Relaxed point defects in Cd4Te6Cl6O13 (P-1)

Each is one defect in a periodic cell, named by the atoms that it adds and removes. Nearby atoms may have rearranged, and its site needn't be the most stable one. Unless it was free, the lattice is the bulk crystal's, which may come from another functional.

One O vacancy (Cd16Cl24O51Te24, charge +2), loosely relaxed in r2SCAN+rVV10:
115
Lattice="-7.8718 -9.8497 -0.0173 -7.9127 9.8877 0.0125 -3.7975 -3.5184 -12.9636" pbc="T T T"
Cd -14.7 -1.985 -12.557
O -15.134 0.357 -12.603
Cd -10.714 -11.74 -12.515
O -10.235 -9.202 -12.489
Cd -10.718 -1.937 -12.545
Cd -6.829 -1.922 -12.52
O -7.122 0.468 -12.517
O -10.436 0.98 -12.477
O -18.563 -4.16 -12.212
O -14.79 -4.267 -12.086
O -10.624 -4.262 -12.145
O -6.847 -4.347 -12.088
Te -8.465 -8.456 -11.593
Te -8.532 1.762 -11.552
O -12.141 3.588 -11.584
Te -12.947 -7.984 -11.502
O -12.104 -6.277 -11.494
Te -12.889 1.828 -11.508
O -14.641 -7.088 -11.279
O -8.856 -1.462 -11.321
O -12.756 -1.352 -11.328
O -4.874 -1.32 -11.348
O -9.219 3.685 -11.305
O -6.714 -7.321 -11.227
O -16.638 -1.241 -11.218
Te -10.673 4.782 -10.578
Te -10.906 -4.736 -10.363
Te -14.837 -4.595 -10.258
Te -6.755 -4.579 -10.231
O -12.761 -3.981 -10.164
O -10.75 -12.308 -10.082
O -16.746 -3.893 -10.052
O -4.85 -3.915 -10.135
O -8.791 -4.03 -9.999
O -10.812 -2.71 -9.976
O -6.853 -2.616 -9.967
O -14.714 -2.645 -9.904
Te -8.835 -2.087 -9.575
Te -12.751 -1.973 -9.587
Te -4.745 -1.992 -9.624
Te -16.846 -1.952 -9.51
Cl -10.723 -9.448 -9.237
Cl -10.817 0.241 -9.231
Cl -6.892 0.243 -9.185
Cl -14.653 0.208 -9.141
Cl -12.775 -6.712 -8.032
Cl -8.75 -6.747 -8.013
Cl -12.743 3.107 -8.042
Cl -8.838 3.107 -7.991
Cd -10.753 -8.334 -6.95
Cl -6.817 -3.653 -7.038
Cl -14.742 -3.634 -6.979
Cl -10.777 -3.644 -7.011
Cd -10.791 1.474 -6.963
Cd -6.863 1.501 -6.956
Cl -10.77 6.264 -7.016
Cd -14.743 1.542 -6.924
Cl -8.797 -9.773 -6.01
Cd -12.76 -5.016 -5.986
Cd -8.788 -5.006 -6.011
Cd -4.83 -5.018 -6.039
Cl -12.773 0.121 -5.977
Cl -8.831 0.091 -5.979
Cl -4.873 0.132 -6.007
Cd -8.848 4.838 -5.987
Cl -10.775 -6.623 -4.998
Cl -6.79 -6.617 -4.984
Cl -10.827 3.224 -5.004
Cl -6.837 3.218 -4.955
Cl -12.723 -3.747 -3.781
Cl -4.857 -3.731 -3.832
Cl -8.788 -3.924 -3.709
Cl -8.876 5.869 -3.658
Te -2.756 -1.473 -3.403
Te -14.807 -1.432 -3.367
Te -10.64 -1.419 -3.358
Te -6.906 -1.425 -3.38
O -4.819 -0.848 -3.063
O -12.706 -0.839 -2.992
O -8.768 -0.946 -2.917
O -14.716 0.487 -2.882
O -10.733 0.527 -2.888
O -6.809 0.499 -2.879
O -2.835 0.469 -2.922
O -8.803 8.868 -2.929
Te -12.797 1.115 -2.732
Te -4.867 1.096 -2.743
Te -8.945 -8.204 -2.447
Te -8.916 1.638 -2.433
O -12.859 3.764 -1.813
O -10.37 -7.103 -1.657
O -2.88 -2.116 -1.657
O -10.345 2.844 -1.682
O -4.967 3.669 -1.683
O -14.713 -2.123 -1.639
O -10.736 -2.056 -1.614
O -6.777 -2.099 -1.647
O -7.445 -6.995 -1.529
Te -11.047 4.66 -1.468
Te -6.624 -5.275 -1.401
Te -11.072 -5.22 -1.407
O -7.458 2.854 -1.448
Te -6.642 4.599 -1.409
O -4.86 0.814 -0.888
O -12.788 0.894 -0.865
O -8.881 -9.082 -0.807
O -8.908 0.781 -0.775
Cd -8.766 -1.607 -0.516
Cd -12.766 -1.542 -0.501
Cd -4.833 -1.535 -0.517
Cd -8.846 8.373 -0.517
O -9.099 -4.452 -0.428
O -12.511 -3.914 -0.435
O -9.244 5.305 -0.437
O -4.737 -3.866 -0.227

One O vacancy (Cd16Cl24O51Te24), loosely relaxed in r2SCAN+rVV10:
115
Lattice="-7.8718 -9.8497 -0.0173 -7.9127 9.8877 0.0125 -3.7975 -3.5184 -12.9636" pbc="T T T"
O -14.952 0.485 -12.559
Cd -10.768 -11.934 -12.465
Cd -10.784 -1.954 -12.481
Cd -6.855 -1.958 -12.513
Cd -14.741 -1.924 -12.519
O -7.077 0.471 -12.494
O -10.446 0.995 -12.434
O -10.691 -4.254 -12.179
O -10.729 5.578 -12.16
O -14.729 -4.271 -12.076
O -6.835 -4.307 -12.065
Te -13.011 -8.081 -11.55
Te -8.406 -8.122 -11.609
O -12.085 -6.373 -11.553
Te -12.915 1.77 -11.589
Te -8.548 1.748 -11.531
O -12.126 3.522 -11.472
O -16.743 -1.363 -11.362
O -8.832 -1.418 -11.353
O -12.816 -1.334 -11.35
O -14.633 -7.093 -11.283
O -9.183 -6.247 -11.332
O -4.932 -1.355 -11.337
O -9.243 3.627 -11.277
O -6.695 -7.176 -11.247
Te -10.635 -5.185 -10.574
Te -10.68 4.711 -10.516
Te -6.828 -4.565 -10.216
Te -14.73 -4.526 -10.225
O -10.816 -12.314 -10.073
O -4.896 -3.952 -10.064
O -12.797 -3.929 -10.069
O -10.832 -2.442 -10.067
O -8.88 -3.971 -10.015
O -16.778 -3.924 -10.043
O -14.798 -2.578 -9.929
O -6.901 -2.62 -9.911
Te -16.857 -1.981 -9.61
Te -12.688 -2.008 -9.621
Te -8.964 -2.029 -9.602
Te -4.808 -2.027 -9.608
Cl -10.748 -9.315 -9.367
Cl -10.791 0.534 -9.278
Cl -14.786 0.331 -9.196
Cl -6.866 0.296 -9.172
Cl -12.785 -6.688 -8.034
Cl -8.785 -6.681 -7.977
Cl -12.794 3.182 -7.989
Cl -8.793 3.168 -7.953
Cd -10.767 -8.336 -7.028
Cl -14.716 -3.575 -6.974
Cl -10.774 -3.565 -7
Cl -6.836 -3.589 -6.953
Cd -10.792 1.522 -6.955
Cl -10.783 6.278 -6.996
Cd -6.855 1.521 -6.94
Cd -14.756 1.553 -6.95
Cl -8.827 -9.773 -6.065
Cl -4.857 0.107 -6.059
Cd -12.735 -4.984 -6.023
Cd -8.816 -4.979 -5.992
Cd -4.86 -5.002 -6.004
Cl -12.777 0.128 -6.025
Cl -8.833 0.104 -5.996
Cd -8.827 4.89 -5.991
Cl -10.802 -6.644 -5.031
Cl -6.814 -6.645 -4.969
Cl -10.806 3.231 -4.988
Cl -6.815 3.223 -4.955
Cl -12.739 -3.776 -3.785
Cl -4.784 -3.762 -3.809
Cl -8.877 -3.943 -3.706
Cl -8.798 5.902 -3.688
Te -10.608 -1.484 -3.382
Te -6.879 -1.476 -3.365
Te -14.77 -1.425 -3.377
Te -2.715 -1.447 -3.415
O -12.677 -0.857 -3.056
O -4.782 -0.87 -3.094
O -2.807 0.494 -2.985
O -8.758 8.887 -2.953
O -8.746 -1.021 -2.929
O -14.673 0.494 -2.876
O -10.691 0.469 -2.941
O -6.784 0.452 -2.916
Te -4.857 1.065 -2.753
Te -12.74 1.084 -2.721
Te -8.89 -8.203 -2.366
Te -8.953 1.632 -2.41
O -2.841 -2.062 -1.667
O -12.855 3.675 -1.703
O -10.361 -7.125 -1.619
O -14.665 -2.115 -1.649
O -10.739 -2.085 -1.627
O -6.753 -2.121 -1.628
O -10.397 2.707 -1.647
O -4.99 3.632 -1.621
Te -11.135 4.618 -1.473
Te -11.088 -5.246 -1.404
O -7.505 2.867 -1.393
Te -6.66 4.59 -1.371
O -7.473 -7.088 -1.251
Te -6.663 -5.292 -1.217
O -12.738 0.782 -0.876
O -4.851 0.768 -0.905
O -8.879 0.727 -0.787
O -1.046 0.663 -0.776
O -9.159 -4.474 -0.48
O -4.488 -3.901 -0.458
Cd -12.722 -1.565 -0.457
Cd -8.783 -1.575 -0.505
Cd -4.817 -1.556 -0.476
O -9.142 5.493 -0.494
Cd -8.82 8.232 -0.508
O -12.514 -3.933 -0.417

One O vacancy (Cd16Cl24O51Te24, charge -2), loosely relaxed in r2SCAN+rVV10:
115
Lattice="-7.8718 -9.8497 -0.0173 -7.9127 9.8877 0.0125 -3.7975 -3.5184 -12.9636" pbc="T T T"
Cd -6.868 -1.93 -12.579
O -10.262 0.431 -12.553
O -7.208 0.449 -12.572
Cd -10.753 -11.748 -12.506
Cd -14.72 -1.86 -12.473
Cd -10.693 -1.929 -12.46
O -10.839 -9.182 -12.394
O -14.704 0.955 -12.32
O -10.544 -4.4 -12.188
O -6.923 -4.22 -12.188
O -10.696 5.471 -12.219
O -14.702 -4.198 -12.118
Te -12.839 -8.196 -11.631
O -12.068 -6.443 -11.619
Te -12.652 1.808 -11.603
O -13.392 3.565 -11.634
Te -8.439 1.801 -11.54
O -10.934 2.78 -11.526
O -16.662 -1.362 -11.415
O -12.769 -1.349 -11.366
O -14.533 -7.212 -11.309
O -8.713 -1.59 -11.296
O -5.035 -1.394 -11.345
O -16.637 -5.99 -11.176
Te -8.745 -7.403 -11.115
Te -10.506 4.536 -10.619
Te -10.578 -5.293 -10.527
Te -6.68 -4.795 -10.423
Te -14.771 -4.508 -10.265
O -4.816 -4.036 -10.267
O -10.806 -12.214 -10.21
O -12.822 -3.94 -10.112
O -10.783 -2.506 -10.108
O -8.859 -4.181 -9.987
O -16.791 -3.869 -9.989
O -14.799 -2.553 -9.914
O -6.865 -2.841 -9.847
Te -4.825 -2.154 -9.666
Te -16.851 -1.93 -9.659
Te -8.864 -2.248 -9.575
Te -12.625 -2.058 -9.648
Cl -14.723 0.436 -9.197
Cl -10.754 0.393 -9.182
Cl -10.939 -9.412 -9.135
Cl -6.909 0.201 -9.142
Cl -12.843 -6.681 -7.993
Cl -8.846 -6.707 -7.959
Cl -12.795 3.215 -7.984
Cl -8.863 3.183 -7.952
Cl -10.821 -3.575 -6.981
Cd -14.785 1.504 -6.965
Cd -10.848 1.535 -6.973
Cd -6.904 1.513 -6.999
Cl -10.851 6.32 -6.963
Cd -10.835 -8.361 -6.903
Cl -14.821 -3.535 -6.936
Cl -6.876 -3.544 -6.826
Cl -8.851 -9.771 -5.97
Cd -12.83 -4.961 -6.042
Cd -8.858 -4.954 -5.986
Cd -4.896 -4.982 -5.98
Cl -8.877 0.148 -5.974
Cl -12.805 0.155 -5.952
Cd -8.903 4.893 -5.99
Cl -4.959 0.109 -5.945
Cl -6.872 -6.661 -5.024
Cl -10.846 -6.612 -4.995
Cl -10.882 3.228 -4.973
Cl -6.881 3.222 -4.999
Cl -12.811 -3.71 -3.852
Cl -8.861 -3.924 -3.69
Cl -4.921 -3.858 -3.712
Cl -8.889 5.82 -3.66
Te -14.921 -1.477 -3.39
Te -2.865 -1.465 -3.365
Te -10.781 -1.383 -3.388
Te -7.053 -1.445 -3.424
O -8.905 -0.884 -3.029
O -4.975 -0.885 -3.043
O -12.837 -0.841 -3.048
O -14.821 0.466 -2.958
O -6.935 0.496 -2.99
O -2.958 0.448 -2.935
O -10.884 0.528 -2.889
O -8.908 8.79 -2.898
Te -4.917 1.088 -2.807
Te -12.88 1.104 -2.697
Te -8.729 -8.092 -2.413
Te -8.831 1.582 -2.44
O -4.9 3.608 -1.85
O -7.24 -7.079 -1.662
O -14.772 -2.131 -1.67
O -6.986 -2.093 -1.694
O -10.83 -2.046 -1.653
O -7.39 2.73 -1.67
O -10.204 -7.02 -1.602
O -2.996 -2.129 -1.632
Te -11.058 -5.231 -1.452
O -10.293 2.818 -1.455
Te -6.601 4.486 -1.37
O -12.745 3.754 -1.255
Te -10.911 4.631 -1.217
Te -6.495 -5.134 -1.128
O -4.959 0.856 -0.953
O -12.875 0.796 -0.864
O -8.787 -9.08 -0.83
O -8.811 0.714 -0.801
Cd -4.957 -1.475 -0.57
O -9.253 -4.461 -0.54
Cd -12.795 -1.549 -0.485
O -8.755 5.254 -0.547
Cd -8.897 8.353 -0.479
O -12.634 -3.916 -0.424
Cd -8.9 -1.575 -0.434
O -5.222 -3.731 -0.129

One O vacancy (Cd16Cl24O51Te24, charge -4), loosely relaxed in r2SCAN+rVV10:
115
Lattice="-7.8718 -9.8497 -0.0173 -7.9127 9.8877 0.0125 -3.7975 -3.5184 -12.9636" pbc="T T T"
O -10.77 -8.93 -12.559
Cd -10.751 -11.859 -12.54
Cd -6.905 -1.973 -12.5
Cd -14.67 -1.775 -12.479
O -7.224 0.423 -12.526
O -10.35 0.489 -12.489
O -14.698 1.002 -12.529
Cd -10.703 -1.904 -12.432
O -10.7 5.421 -12.198
O -10.613 -4.244 -12.129
O -6.926 -4.216 -12.146
O -14.7 -4.148 -12.094
Te -12.726 -8.158 -11.705
Te -12.677 1.821 -11.656
O -12.05 -6.381 -11.629
O -13.457 3.569 -11.57
O -16.641 -1.32 -11.482
Te -8.369 1.826 -11.489
O -5.013 -1.38 -11.397
O -14.485 -7.209 -11.301
O -8.762 -1.519 -11.252
O -12.724 -1.324 -11.323
O -10.997 2.796 -11.286
Te -8.709 -7.016 -11.123
O -16.641 -5.973 -11.132
Te -10.588 -5.136 -10.465
Te -10.519 4.566 -10.546
Te -6.759 -4.894 -10.407
O -10.777 -12.121 -10.257
O -4.767 -4.007 -10.258
Te -14.785 -4.441 -10.244
O -12.838 -3.887 -10.038
O -16.776 -3.792 -10.005
O -10.77 -2.495 -9.955
O -8.844 -4.1 -9.895
O -6.857 -2.73 -9.881
O -14.791 -2.481 -9.911
Te -4.838 -2.161 -9.712
Te -16.844 -1.841 -9.709
Te -12.612 -2.01 -9.59
Te -8.799 -2.165 -9.52
Cl -10.847 -9.28 -9.184
Cl -10.737 0.406 -9.155
Cl -14.709 0.483 -9.208
Cl -6.852 0.271 -9.114
Cl -12.829 -6.676 -7.955
Cl -12.778 3.169 -8.036
Cl -8.811 3.157 -7.937
Cl -8.859 -6.666 -7.725
Cl -10.783 6.302 -7.072
Cd -10.833 -8.364 -6.886
Cl -14.767 -3.545 -6.937
Cl -10.833 -3.54 -6.885
Cl -6.935 -3.522 -6.879
Cd -14.811 1.496 -6.947
Cd -10.81 1.496 -6.942
Cd -6.867 1.488 -6.93
Cd -4.901 -4.982 -6.192
Cl -8.855 -9.832 -5.99
Cd -12.807 -4.995 -5.991
Cl -12.805 0.112 -6.018
Cl -8.847 0.083 -5.956
Cd -8.874 4.89 -6.017
Cd -8.862 -4.94 -5.905
Cl -4.921 0.043 -5.94
Cl -6.77 -6.682 -4.986
Cl -10.857 3.22 -5.025
Cl -6.873 3.188 -4.961
Cl -10.927 -6.678 -4.908
Cl -4.874 -3.838 -3.997
Cl -12.805 -3.755 -3.81
Cl -8.849 5.822 -3.711
Cl -8.923 -4.009 -3.634
Te -14.883 -1.489 -3.421
Te -10.747 -1.444 -3.369
Te -7.026 -1.479 -3.343
Te -2.841 -1.505 -3.349
O -12.812 -0.867 -3.111
O -8.883 -1.014 -2.955
O -4.921 -0.969 -2.974
O -14.805 0.45 -3.012
O -6.891 0.432 -2.954
O -2.939 0.39 -2.886
O -10.85 0.477 -2.936
O -8.874 8.772 -2.946
Te -4.943 1.012 -2.724
Te -12.864 1.072 -2.722
Te -8.809 -8.199 -2.382
Te -9.008 1.706 -2.371
O -4.976 3.559 -1.752
O -14.727 -2.119 -1.693
O -7.362 -7.187 -1.559
O -10.277 -7.124 -1.55
O -2.921 -2.21 -1.624
O -10.855 -2.052 -1.62
O -6.962 -2.143 -1.612
O -7.531 2.817 -1.584
O -10.415 2.73 -1.545
O -12.861 3.524 -1.5
Te -11.13 -5.32 -1.42
Te -6.563 -5.2 -1.409
Te -11.295 4.749 -1.378
Te -6.682 4.546 -1.307
O -4.979 -4.004 -1.061
O -12.893 0.726 -0.899
O -4.983 0.769 -0.88
O -0.944 0.631 -0.812
O -8.885 0.738 -0.783
O -9.297 -4.462 -0.581
O -8.583 5.563 -0.537
Cd -8.855 8.227 -0.48
O -12.632 -3.916 -0.374
Cd -4.949 -1.664 -0.448
Cd -12.789 -1.563 -0.449
Cd -8.898 -1.514 -0.41

One O vacancy (Cd16Cl24O51Te24, charge -3, atomic moments summing to 0.7 μB), loosely relaxed in r2SCAN+rVV10:
115
Lattice="-7.8718 -9.8497 -0.0173 -7.9127 9.8877 0.0125 -3.7975 -3.5184 -12.9636" pbc="T T T"
Cd -10.743 -11.868 -12.549
O -10.802 -8.96 -12.475
Cd -6.906 -1.955 -12.532
Cd -10.703 -1.902 -12.459
Cd -14.676 -1.778 -12.477
O -7.236 0.43 -12.535
O -10.328 0.492 -12.496
O -14.677 0.955 -12.436
O -10.545 -4.309 -12.172
O -6.933 -4.224 -12.176
O -10.695 5.417 -12.205
O -14.71 -4.162 -12.119
Te -12.767 -8.154 -11.677
O -12.065 -6.377 -11.654
Te -12.639 1.829 -11.626
O -13.399 3.59 -11.571
O -16.661 -1.339 -11.47
Te -8.398 1.817 -11.494
O -5.021 -1.379 -11.386
O -14.506 -7.204 -11.306
O -8.755 -1.561 -11.264
O -12.72 -1.325 -11.332
O -10.943 2.779 -11.291
O -16.626 -5.969 -11.131
Te -8.734 -7.222 -10.999
Te -10.493 4.561 -10.554
Te -10.6 -5.183 -10.502
Te -6.667 -4.816 -10.422
Te -14.779 -4.473 -10.272
O -4.802 -4.014 -10.279
O -10.792 -12.185 -10.246
O -12.828 -3.912 -10.099
O -16.77 -3.814 -10.001
O -10.779 -2.542 -10.012
O -8.854 -4.153 -9.936
O -6.854 -2.799 -9.877
O -14.785 -2.504 -9.932
Te -4.826 -2.134 -9.701
Te -16.843 -1.872 -9.7
Te -12.621 -2.037 -9.613
Te -8.847 -2.225 -9.54
Cl -10.737 0.354 -9.158
Cl -14.711 0.465 -9.213
Cl -10.904 -9.386 -9.146
Cl -6.874 0.217 -9.124
Cl -12.82 -6.692 -7.979
Cl -12.781 3.191 -8.022
Cl -8.83 3.155 -7.944
Cl -8.852 -6.677 -7.812
Cl -14.784 -3.553 -6.954
Cd -14.784 1.507 -6.961
Cd -10.814 1.501 -6.965
Cd -6.878 1.481 -6.957
Cl -10.815 6.304 -7.028
Cd -10.833 -8.367 -6.89
Cl -10.818 -3.568 -6.924
Cl -6.892 -3.55 -6.858
Cd -4.884 -4.994 -6.084
Cl -8.84 -9.802 -5.997
Cd -12.813 -4.993 -6.015
Cl -12.799 0.123 -6.016
Cd -8.877 4.889 -6.006
Cd -8.852 -4.95 -5.925
Cl -8.855 0.102 -5.948
Cl -4.932 0.057 -5.942
Cl -6.803 -6.677 -4.998
Cl -10.87 3.218 -5.019
Cl -6.871 3.198 -4.988
Cl -10.889 -6.66 -4.943
Cl -4.895 -3.866 -3.845
Cl -12.804 -3.736 -3.84
Cl -8.878 5.823 -3.697
Cl -8.893 -4.014 -3.643
Te -14.881 -1.465 -3.436
Te -7.029 -1.457 -3.364
Te -2.837 -1.481 -3.365
Te -10.746 -1.427 -3.385
O -12.81 -0.845 -3.121
O -4.918 -0.937 -3.003
O -14.802 0.474 -3.017
O -6.896 0.455 -2.965
O -8.884 -1.01 -2.943
O -2.93 0.419 -2.908
O -10.853 0.493 -2.923
O -8.871 8.787 -2.949
Te -4.949 1.04 -2.762
Te -12.862 1.087 -2.728
Te -8.81 -8.162 -2.39
Te -9.022 1.745 -2.367
O -4.978 3.581 -1.774
O -14.721 -2.108 -1.712
O -10.285 -7.106 -1.563
O -7.362 -7.119 -1.561
O -2.929 -2.169 -1.634
O -10.864 -2.059 -1.645
O -6.941 -2.124 -1.633
O -7.529 2.83 -1.583
O -10.428 2.783 -1.538
Te -11.136 -5.297 -1.428
O -12.866 3.6 -1.423
Te -6.581 -5.169 -1.308
Te -6.682 4.56 -1.314
Te -11.291 4.788 -1.265
O -12.899 0.749 -0.902
O -4.98 0.804 -0.911
O -8.802 -9.185 -0.836
O -8.901 0.764 -0.784
O -4.979 -3.947 -0.733
O -9.288 -4.48 -0.567
Cd -12.787 -1.556 -0.468
Cd -4.925 -1.579 -0.507
Cd -8.906 -1.513 -0.453
O -8.595 5.542 -0.519
Cd -8.837 8.224 -0.514
O -12.642 -3.91 -0.377

One O vacancy (Cd16Cl24O51Te24, charge -1, atomic moments summing to 0.7 μB), loosely relaxed in r2SCAN+rVV10:
115
Lattice="-7.8718 -9.8497 -0.0173 -7.9127 9.8877 0.0125 -3.7975 -3.5184 -12.9636" pbc="T T T"
O -7.14 0.412 -12.581
Cd -10.765 -11.842 -12.477
Cd -10.785 -1.968 -12.474
Cd -6.837 -1.968 -12.542
Cd -14.726 -1.887 -12.529
O -14.622 0.478 -12.546
O -10.364 0.885 -12.477
O -10.559 -8.907 -12.391
O -10.54 -4.289 -12.259
O -10.741 5.603 -12.157
O -6.841 -4.32 -12.067
O -14.735 -4.232 -12.068
Te -12.946 -8.062 -11.62
O -12.096 -6.361 -11.641
Te -8.521 1.703 -11.574
Te -13.135 1.79 -11.567
Te -8.719 -8.076 -11.367
O -14.627 -7.124 -11.365
O -16.703 -1.456 -11.387
O -8.786 -1.468 -11.366
O -4.942 -1.358 -11.354
O -12.249 3.584 -11.397
O -9.307 3.576 -11.353
O -12.815 -1.357 -11.337
O -6.842 -7.124 -11.191
Te -10.451 -5.274 -10.614
Te -10.74 4.653 -10.556
Te -6.769 -4.58 -10.217
Te -14.714 -4.515 -10.22
O -10.811 -12.263 -10.096
O -12.81 -3.915 -10.052
O -4.859 -3.939 -10.066
O -10.805 -2.401 -10.103
O -16.772 -3.954 -9.988
O -8.837 -4.008 -9.997
O -14.8 -2.578 -9.87
O -6.873 -2.639 -9.898
Te -16.835 -2.021 -9.619
Te -12.671 -2.025 -9.611
Te -8.947 -2.043 -9.609
Te -4.792 -2.006 -9.617
Cl -10.813 -9.311 -9.275
Cl -10.78 0.576 -9.297
Cl -6.862 0.294 -9.17
Cl -14.737 0.32 -9.12
Cl -12.786 -6.662 -8.003
Cl -12.807 3.201 -7.972
Cl -8.759 -6.677 -7.948
Cl -8.773 3.189 -7.948
Cd -10.761 -8.315 -6.967
Cl -10.756 -3.523 -6.964
Cd -10.769 1.517 -6.986
Cd -6.846 1.536 -6.959
Cl -6.822 -3.566 -6.928
Cl -14.741 -3.534 -6.906
Cd -14.729 1.538 -6.914
Cl -10.788 6.319 -6.948
Cl -8.814 -9.75 -5.984
Cd -12.743 -4.958 -6.042
Cd -8.805 -4.956 -6
Cd -4.843 -4.997 -6.01
Cl -12.732 0.133 -5.997
Cl -8.817 0.11 -5.991
Cl -4.864 0.114 -6.036
Cd -8.835 4.889 -5.982
Cl -10.794 -6.607 -5.007
Cl -10.814 3.215 -5.028
Cl -6.798 -6.651 -4.948
Cl -6.81 3.225 -4.946
Cl -12.738 -3.762 -3.809
Cl -4.864 -3.84 -3.765
Cl -8.779 -3.994 -3.679
Cl -8.845 5.814 -3.643
Te -14.772 -1.46 -3.357
Te -10.619 -1.463 -3.373
Te -6.893 -1.457 -3.398
Te -2.728 -1.486 -3.4
O -12.68 -0.867 -3.077
O -4.787 -0.884 -3.116
O -10.708 0.482 -2.981
O -2.793 0.453 -3
O -8.748 -1.014 -2.934
O -14.682 0.461 -2.898
O -6.776 0.459 -2.917
O -8.772 8.791 -2.894
Te -4.84 1.059 -2.787
Te -12.74 1.071 -2.733
Te -8.876 -8.214 -2.413
Te -8.935 1.688 -2.431
O -10.401 2.78 -1.783
O -10.329 -7.136 -1.673
O -6.763 -2.159 -1.683
O -2.899 -2.089 -1.651
O -4.988 3.605 -1.748
O -14.636 -2.133 -1.631
O -10.736 -2.055 -1.617
Te -11.06 -5.246 -1.453
O -12.839 3.636 -1.467
O -7.43 -7.038 -1.42
O -7.525 2.868 -1.418
Te -6.61 4.575 -1.394
Te -6.59 -5.283 -1.312
Te -11.072 4.682 -1.341
O -12.724 0.764 -0.896
O -4.823 0.779 -0.942
O -0.994 0.689 -0.798
O -8.909 0.769 -0.808
O -9.22 -4.5 -0.558
O -12.515 -3.965 -0.478
Cd -4.839 -1.564 -0.508
Cd -8.759 -1.524 -0.499
O -9.201 5.699 -0.469
Cd -8.823 8.217 -0.489
Cd -12.719 -1.563 -0.416
O -4.72 -3.95 -0.3

One O vacancy (Cd16Cl24O51Te24, charge +1, atomic moments summing to 0.7 μB), loosely relaxed in r2SCAN+rVV10:
115
Lattice="-7.8718 -9.8497 -0.0173 -7.9127 9.8877 0.0125 -3.7975 -3.5184 -12.9636" pbc="T T T"
Cd -10.767 -11.907 -12.526
Cd -10.78 -1.982 -12.482
Cd -14.748 -1.933 -12.518
Cd -6.868 -1.945 -12.496
O -14.952 0.468 -12.534
O -7.056 0.48 -12.481
O -10.547 1.069 -12.432
O -10.666 -4.278 -12.18
O -10.707 5.605 -12.171
O -14.727 -4.265 -12.083
O -6.837 -4.296 -12.073
Te -13.01 -8.087 -11.577
O -12.039 -6.406 -11.56
Te -12.752 1.734 -11.609
Te -8.264 -8.073 -11.508
Te -8.527 1.792 -11.516
O -12.043 3.5 -11.541
O -16.771 -1.354 -11.385
O -8.849 -1.391 -11.354
O -4.906 -1.356 -11.361
O -12.801 -1.321 -11.358
O -14.623 -7.081 -11.289
O -9.092 -6.203 -11.258
O -9.194 3.666 -11.265
O -6.59 -7.174 -11.243
Te -10.604 -5.177 -10.554
Te -10.645 4.761 -10.516
Te -14.722 -4.512 -10.23
Te -6.84 -4.547 -10.221
O -10.815 -12.354 -10.068
O -4.906 -3.95 -10.081
O -12.794 -3.915 -10.081
O -10.831 -2.44 -10.054
O -16.773 -3.912 -10.046
O -8.885 -3.939 -10.003
O -14.802 -2.561 -9.953
O -6.901 -2.598 -9.927
Te -16.87 -1.961 -9.625
Te -12.688 -1.996 -9.625
Te -8.968 -1.993 -9.598
Te -4.802 -2.024 -9.626
Cl -10.746 -9.339 -9.377
Cl -10.771 0.549 -9.279
Cl -14.795 0.35 -9.22
Cl -6.858 0.322 -9.19
Cl -12.772 -6.69 -8.023
Cl -8.779 -6.705 -7.965
Cl -12.803 3.17 -7.997
Cl -8.8 3.176 -7.951
Cd -10.781 -8.35 -7.025
Cl -14.717 -3.574 -6.978
Cl -10.762 -3.567 -6.96
Cl -10.788 6.3 -6.963
Cl -6.843 -3.606 -6.947
Cd -14.751 1.537 -6.945
Cd -10.79 1.534 -6.947
Cd -6.86 1.526 -6.94
Cl -8.829 -9.767 -6.048
Cd -12.741 -4.986 -6.021
Cd -8.82 -4.997 -5.993
Cd -4.85 -5.008 -6.028
Cl -12.773 0.123 -6.035
Cl -8.835 0.107 -5.992
Cl -4.873 0.109 -6.035
Cd -8.824 4.894 -5.99
Cl -10.798 -6.653 -5.016
Cl -6.802 -6.654 -4.957
Cl -10.816 3.244 -4.98
Cl -6.829 3.227 -4.943
Cl -12.746 -3.799 -3.77
Cl -4.84 -3.787 -3.78
Cl -8.823 -4.024 -3.653
Cl -8.841 5.917 -3.679
Te -10.626 -1.482 -3.367
Te -6.896 -1.477 -3.37
Te -2.738 -1.486 -3.391
Te -14.793 -1.446 -3.378
O -12.691 -0.875 -3.066
O -4.794 -0.873 -3.068
O -8.756 -1.048 -2.911
O -6.807 0.444 -2.884
O -14.686 0.477 -2.908
O -10.706 0.464 -2.933
O -2.825 0.47 -2.937
O -8.786 8.899 -2.943
Te -12.758 1.066 -2.75
Te -4.896 1.065 -2.725
Te -8.976 -8.271 -2.422
Te -8.949 1.646 -2.395
O -6.758 -2.18 -1.651
O -12.871 3.67 -1.691
O -10.393 -7.152 -1.628
Te -6.661 -5.294 -1.594
O -14.688 -2.117 -1.644
O -10.758 -2.09 -1.617
O -2.854 -2.099 -1.642
O -10.389 2.732 -1.623
O -5.012 3.617 -1.56
O -7.49 -7.002 -1.356
Te -11.093 -5.259 -1.395
O -7.508 2.861 -1.388
Te -11.079 4.635 -1.414
Te -6.674 4.597 -1.382
O -12.769 0.796 -0.898
O -4.879 0.761 -0.881
O -8.886 0.722 -0.784
O -1.015 0.688 -0.781
O -9.177 -4.447 -0.505
Cd -12.734 -1.553 -0.462
Cd -8.786 -1.596 -0.495
Cd -4.839 -1.576 -0.456
O -9.154 5.424 -0.518
Cd -8.827 8.272 -0.485
O -12.537 -3.941 -0.416
O -4.538 -3.946 -0.382
